Relaxed structures from a DFT study of AlMe2(OiPr) adsorbed on α-cristobalite SiO2(101) with 2.4 OSiMe3 and 2.4 OH per nm²

They can include metastable forms and reference structures, such as a clean host or a free molecule. Learned potentials proposed many of the starting structures, and made any amorphous part.

A slab (C12H48O64Si36), relaxed in r2SCAN+rVV10 with the first 40 atoms held:
160
Lattice="12.8567 0 0 -2.0524 12.6918 0 0 0 29" pbc="T T F"
H 7.08 2.814 5
H 3.353 5.987 5
H -0.375 9.16 5
H 8.755 12.333 5
H 1.73 0.184 5.474
H 10.859 3.357 5.474
H 7.132 6.53 5.474
H 3.405 9.703 5.474
O 5.86 1.102 6.332
O 2.133 4.275 6.332
O 11.262 7.448 6.332
O 7.535 10.621 6.332
Si 6.589 2.542 6.355
Si 2.862 5.715 6.355
Si -0.866 8.888 6.355
Si 8.264 12.061 6.355
Si 2.254 0.294 6.843
O 9.267 0.518 6.773
Si 11.383 3.467 6.843
O 5.539 3.691 6.773
Si 7.656 6.64 6.843
O 1.812 6.864 6.773
Si 3.929 9.813 6.843
O 10.941 10.037 6.773
O 0 2.816 6.898
O 9.129 5.989 6.898
O 5.402 9.162 6.898
O 1.675 12.335 6.898
Si 5.232 0.017 7.345
O 2.383 1.84 7.29
Si 1.505 3.19 7.345
O 11.512 5.013 7.29
Si 10.634 6.363 7.345
O 7.785 8.186 7.29
Si 6.907 9.536 7.345
O 4.058 11.358 7.29
O 7.806 2.577 7.414
O 4.078 5.75 7.414
O 0.351 8.923 7.414
O 9.48 12.096 7.414
Si 9.104 1.722 7.835
Si 5.377 4.891 7.847
Si 1.649 8.069 7.839
O 10.41 2.671 7.866
O 6.681 5.845 7.866
O 2.957 9.016 7.865
Si 10.778 11.235 7.854
O -0.774 12.19 7.865
O 5.282 0.634 8.836
O 10.676 7.001 8.828
O 6.937 10.15 8.847
O 1.52 3.801 8.851
O 8.881 1.122 9.31
O 5.18 4.295 9.334
O 1.431 7.485 9.324
O 10.587 10.64 9.344
O 9.609 5.068 10.218
O 2.119 11.406 10.235
Si 4.839 0.185 10.321
O 0.486 1.888 10.301
Si 10.25 6.551 10.317
O 5.878 8.224 10.26
Si 6.51 9.709 10.342
Si 1.122 3.371 10.359
O 11.094 0.575 10.654
O 7.375 3.766 10.73
O 3.634 6.935 10.671
Si 9.598 1.161 10.751
Si 5.863 4.323 10.799
Si 2.138 7.526 10.772
O -0.11 10.096 10.788
Si -1.619 10.669 10.828
O 3.732 1.216 10.882
O 9.139 7.567 10.898
O 5.4 10.721 10.942
O 0.023 4.379 10.99
O 6.109 0.229 11.313
Si 12.549 0.882 11.293
O 9.686 2.672 11.331
O 2.416 3.429 11.324
Si 8.874 4.066 11.258
O 11.534 6.599 11.287
Si 5.104 7.226 11.274
O 7.772 9.756 11.342
Si 1.39 10.423 11.301
O 5.913 5.832 11.389
O 2.211 9.03 11.372
O -1.551 12.181 11.404
O 8.724 0.243 11.737
Si 3.64 2.51 11.847
O 5.001 3.381 11.78
O 1.281 6.595 11.76
O 10.347 9.749 11.809
Si 5.317 12.062 11.849
Si -0.084 5.738 11.866
Si 9.002 8.853 11.876
O 12.448 1.484 12.796
O 8.911 4.674 12.761
O 5.048 7.831 12.778
O 1.43 11.061 12.792
H 12.068 2.36 12.911
H 8.459 5.506 12.927
H 4.665 8.705 12.905
H 1.08 11.948 12.92
O 3.394 1.994 13.349
O -0.306 5.412 13.425
O 8.734 8.336 13.366
H 0.021 8.499 13.432
O 5.143 11.69 13.403
H 7.672 2.136 13.638
H 11.188 8.218 13.848
H 5.984 1.73 13.955
H 3.881 4.962 14.163
C -0.649 8.149 14.222
H 9.9 0.324 14.273
H 6.405 9.876 14.336
C 6.994 1.684 14.367
H 0.936 3.626 14.398
H 6.878 6.047 14.41
H 2.269 6.822 14.521
H 5.254 3.988 14.687
Si -0.163 6.432 14.745
Si 5.457 12.627 14.753
Si 3.187 2.672 14.858
C 4.211 4.229 14.904
Si 8.102 8.136 14.885
H 0.844 1.989 15.048
C 1.371 2.942 15.128
H 8.481 5.641 15.061
C 7.651 6.345 15.126
H 5.675 8.495 15.149
H -0.548 8.851 15.054
C 6.555 9.139 15.126
C 7.283 12.64 15.13
H 7.026 2.311 15.263
C 1.6 6.522 15.331
H 7.68 11.659 15.391
H 1.963 5.582 15.742
H 10.563 5.654 15.738
H 3.411 11.778 15.83
H 4.176 4.714 15.883
H 9.677 9.728 15.928
H 3.33 0.472 15.977
H 9.531 0.621 15.97
H 4.86 1.34 16.128
C 3.778 1.456 16.132
H 1.188 3.346 16.127
C 11.606 5.688 16.056
H 7.207 6.234 16.12
H 1.675 7.282 16.115
H 10.264 8.079 16.135
C 9.369 8.698 16.127
H 6.61 9.673 16.076
C 4.457 11.872 16.127
H 11.922 4.662 16.258
H 4.821 10.874 16.369
H 11.657 6.246 16.994
H 4.497 12.476 17.037
H 3.483 1.797 17.128
H 8.932 8.67 17.129

The free adsorbate (AlC5H13O), relaxed in r2SCAN+rVV10:
20
AlC5H13O
Al 0.759 -1.085 -0.625
C 2.617 -1.556 -0.924
H 3.301 -0.799 -0.537
H 2.833 -1.687 -1.989
H 2.87 -2.507 -0.446
C -0.775 -2.133 -1.214
H -0.486 -3.04 -1.75
H -1.425 -1.555 -1.878
H -1.4 -2.44 -0.369
C -0.867 2.311 -0.125
C -0.735 0.988 0.612
C -0.727 1.18 2.119
O 0.472 0.358 0.222
H -1.789 2.825 0.155
H -0.877 2.15 -1.204
H -0.02 2.955 0.117
H -1.592 0.351 0.343
H -0.632 0.22 2.628
H 0.12 1.805 2.407
H -1.647 1.661 2.457
